Relaxed structures: R-3m NaInS2(10-14) on Fd-3m Si(110)

2 cells of NaInS2(10-14) on 3 of Si(110), with [1-210] along [1-10]; the film is strained by +3.1% and +0.9% in the plane and −0.9% along its normal. The learned potential PET-MAD placed the film on the substrate, for up to three pairs of terminations. DFT then relaxed up to 6 Å on each side of the interface, with the rest of the substrate held and the rest of the film rigid, and the same atoms of each slab alone.

The interface (6 H, 14 In, 14 Na, 28 S and 72 Si atoms), relaxed in r2SCAN+rVV10:
134
Lattice="3.8403 0 0 0 16.293 0 0 0 56" pbc="T T F"
H 0.008 2.223 7.424
H 1.932 4.58 7.424
H 0.008 7.654 7.424
H 1.932 10.011 7.424
H 0.008 13.085 7.424
H 1.932 15.443 7.424
Si 1.927 0.02 8.64
Si 0.008 1.355 8.641
Si 1.927 5.451 8.64
Si 0.008 6.786 8.641
Si 1.927 10.882 8.64
Si 0.008 12.217 8.641
Si 0.006 2.723 10.54
Si 1.927 4.077 10.539
Si 0.006 8.154 10.54
Si 1.927 9.508 10.539
Si 0.006 13.585 10.54
Si 1.927 14.939 10.539
Si 1.922 0.004 12.454
Si 0.004 1.359 12.453
Si 1.922 5.435 12.454
Si 0.004 6.79 12.453
Si 1.922 10.866 12.454
Si 0.004 12.221 12.453
Si 0 2.716 14.367
Si 1.92 4.073 14.367
Si 0 8.146 14.367
Si 1.92 9.504 14.367
Si 0 13.578 14.367
Si 1.92 14.935 14.367
Si 1.92 0 16.287
Si 0 1.358 16.287
Si 1.92 5.431 16.287
Si 0 6.789 16.287
Si 1.92 10.862 16.287
Si 0 12.22 16.287
Si 0 2.716 18.207
Si 1.92 4.073 18.207
Si 0 8.146 18.207
Si 1.92 9.504 18.207
Si 0 13.578 18.207
Si 1.92 14.935 18.207
Si 1.92 0 20.128
Si 0 1.358 20.128
Si 1.92 5.431 20.128
Si 0 6.789 20.128
Si 1.92 10.862 20.128
Si 0 12.22 20.128
Si 0 2.716 22.048
Si 1.92 4.073 22.048
Si 0 8.146 22.048
Si 1.92 9.504 22.048
Si 0 13.578 22.048
Si 1.92 14.935 22.048
Si 1.92 0 23.968
Si 0 1.358 23.968
Si 1.92 5.431 23.968
Si 0 6.789 23.968
Si 1.92 10.862 23.968
Si 0 12.22 23.968
Si 3.837 2.735 25.831
Si 0.013 8.19 25.841
Si 1.934 4.056 25.859
Si 1.909 14.924 25.9
Si 1.918 9.542 25.952
Si 3.83 13.544 25.955
Si 0.16 6.709 27.62
Si 1.825 0.112 27.719
Si 3.778 1.45 27.748
Si 2.075 5.407 27.768
Si 1.892 10.832 27.986
Si 3.765 12.198 27.953
Si 0.252 7.983 29.518
Si 2.12 4.001 29.63
Si 1.473 15.088 29.59
Si 0.173 2.661 29.707
Si 3.384 13.761 29.696
Si 2.179 9.252 29.79
S 2.258 5.055 31.7
In 0.345 6.863 31.81
S 3.137 13.328 31.833
S 2.656 9.486 31.929
Na 0.931 11.377 32.127
In 0.897 15.593 32.093
Na 0.798 2.904 32.414
S 2.812 0.984 32.488
S 0.541 7.165 34.377
S 0.853 15.198 34.746
Na 2.63 4.839 34.816
In 2.569 9.037 34.787
Na 2.739 13.114 34.777
S 0.701 10.826 34.939
In 2.737 0.769 34.956
S 0.774 2.716 35.059
S 2.663 0.858 37.496
S 2.663 9.005 37.496
In 0.744 2.694 37.576
Na 0.744 6.769 37.578
In 0.744 10.841 37.576
Na 0.744 14.915 37.578
S 2.665 4.532 37.661
S 2.665 12.679 37.661
S 0.743 2.75 40.212
S 0.743 10.896 40.212
Na 2.664 0.513 40.294
In 2.664 4.586 40.292
Na 2.664 8.66 40.294
In 2.664 12.732 40.292
S 0.745 6.424 40.376
S 0.745 14.57 40.376
S 2.663 4.641 42.928
S 2.663 12.788 42.928
Na 0.744 2.405 43.01
In 0.744 6.477 43.008
Na 0.744 10.552 43.01
In 0.744 14.624 43.008
S 2.665 0.169 43.092
S 2.665 8.316 43.092
In 2.665 0.206 45.74
S 0.746 2.07 45.7
S 0.744 6.529 45.664
In 2.665 8.352 45.74
S 0.746 10.216 45.7
S 0.744 14.675 45.664
Na 2.665 4.309 45.773
Na 2.665 12.456 45.773
In 0.746 2.249 48.223
In 0.746 10.396 48.223
S 2.664 0.37 48.374
S 2.664 8.517 48.374
Na 0.748 6.193 48.495
Na 0.748 14.34 48.495
S 2.667 3.917 48.634
S 2.667 12.063 48.634

The strained slab of R-3m NaInS2(10-14) alone (14 In, 14 Na and 28 S atoms), relaxed in r2SCAN+rVV10:
56
Lattice="3.8403 0 0 0 16.293 0 0 0 30.24" pbc="T T F"
S 2.674 5.278 6.778
S 2.674 13.425 6.778
Na 0.753 2.997 6.92
Na 0.753 11.144 6.92
S 2.67 0.678 7.04
S 2.67 8.825 7.04
In 0.753 6.945 7.191
In 0.753 15.091 7.191
Na 2.672 4.883 9.643
Na 2.672 13.029 9.643
In 2.671 0.842 9.673
S 0.751 7.123 9.715
In 2.671 8.989 9.673
S 0.751 15.27 9.715
S 0.751 2.664 9.751
S 0.751 10.811 9.751
S 2.671 0.88 12.324
S 2.671 9.027 12.324
In 0.751 2.717 12.404
Na 0.751 6.791 12.406
In 0.751 10.863 12.404
Na 0.751 14.938 12.406
S 2.672 4.555 12.488
S 2.672 12.701 12.488
S 0.75 2.772 15.04
S 0.75 10.919 15.04
Na 2.671 0.536 15.122
In 2.671 4.608 15.12
Na 2.671 8.682 15.122
In 2.671 12.755 15.12
S 0.752 6.446 15.204
S 0.752 14.593 15.204
Na 0.751 2.428 17.838
S 2.671 4.664 17.756
In 0.751 6.5 17.835
Na 0.751 10.574 17.838
S 2.671 12.81 17.756
In 0.751 14.646 17.835
S 2.672 0.192 17.92
S 2.672 8.338 17.92
S 0.753 2.092 20.528
S 0.751 6.551 20.492
S 0.753 10.239 20.528
S 0.751 14.698 20.492
In 2.672 0.228 20.568
Na 2.672 4.332 20.601
In 2.672 8.375 20.568
Na 2.672 12.478 20.601
In 0.753 2.272 23.05
In 0.753 10.418 23.05
S 2.671 0.393 23.202
S 2.671 8.539 23.202
Na 0.755 6.216 23.323
Na 0.755 14.362 23.323
S 2.675 3.939 23.462
S 2.675 12.086 23.462
